Relaxed crystal structures

KRh2O4 (Pm), relaxed in r2SCAN:
{"group": "Pm", "cell": {"a": 5.275, "b": 3.105, "c": 6.41, "beta": 106.68}, "sites": [["K", "1a", 0, 0, 0], ["Rh", "1a", 0.1653, 0, 0.514], ["Rh", "1b", 0.6638, 0.5, 0.5038], ["O", "1a", 0.5549, 0, 0.6605], ["O", "1a", 0.7787, 0, 0.3511], ["O", "1b", 0.0547, 0.5, 0.673], ["O", "1b", 0.2691, 0.5, 0.35]]}

K2W3O9 (P4/mmm), relaxed in r2SCAN:
{"group": "P4/mmm", "cell": {"a": 3.877, "c": 11.688}, "sites": [["K", "2g", 0, 0, 0.3285], ["W", "2h", 0.5, 0.5, 0.1597], ["W", "1d", 0.5, 0.5, 0.5], ["O", "1c", 0.5, 0.5, 0], ["O", "4i", 0, 0.5, 0.165], ["O", "2h", 0.5, 0.5, 0.3347], ["O", "2e", 0, 0.5, 0.5]]}

K2W3O10 (I4/mmm), relaxed in r2SCAN:
{"group": "I4/mmm", "cell": {"a": 3.846, "c": 25.801}, "sites": [["K", "4e", 0.5, 0.5, 0.0818], ["W", "2a", 0, 0, 0], ["W", "4e", 0, 0, 0.1683], ["O", "4c", 0, 0.5, 0], ["O", "4e", 0, 0, 0.0726], ["O", "8g", 0, 0.5, 0.1561], ["O", "4e", 0, 0, 0.2334]]}

K3U4O12 (P4mm), relaxed in r2SCAN:
{"group": "P4mm", "cell": {"a": 4.265, "c": 17.117}, "sites": [["K", "1a", 0, 0, 0.232], ["K", "1a", 0, 0, 0.4879], ["K", "1a", 0, 0, 0.7417], ["U", "1b", 0.5, 0.5, 0.1089], ["U", "1b", 0.5, 0.5, 0.3597], ["U", "1b", 0.5, 0.5, 0.6122], ["U", "1b", 0.5, 0.5, 0.8636], ["O", "1b", 0.5, 0.5, -0.0048], ["O", "1b", 0.5, 0.5, 0.2297], ["O", "1b", 0.5, 0.5, 0.4832], ["O", "1b", 0.5, 0.5, 0.7361], ["O", "2c", 0.5, 0, 0.1177], ["O", "2c", 0.5, 0, 0.3579], ["O", "2c", 0.5, 0, 0.6092], ["O", "2c", 0.5, 0, 0.8559]]}

K3U4O13 (I4/mmm), relaxed in r2SCAN:
{"group": "I4/mmm", "cell": {"a": 4.255, "c": 33.403}, "sites": [["K", "2b", 0.5, 0.5, 0], ["K", "4e", 0.5, 0.5, 0.1318], ["U", "4e", 0, 0, 0.0643], ["U", "4e", 0, 0, 0.1945], ["O", "2a", 0, 0, 0], ["O", "8g", 0, 0.5, 0.062], ["O", "4e", 0, 0, 0.124], ["O", "8g", 0, 0.5, 0.1835], ["O", "4e", 0, 0, 0.249]]}
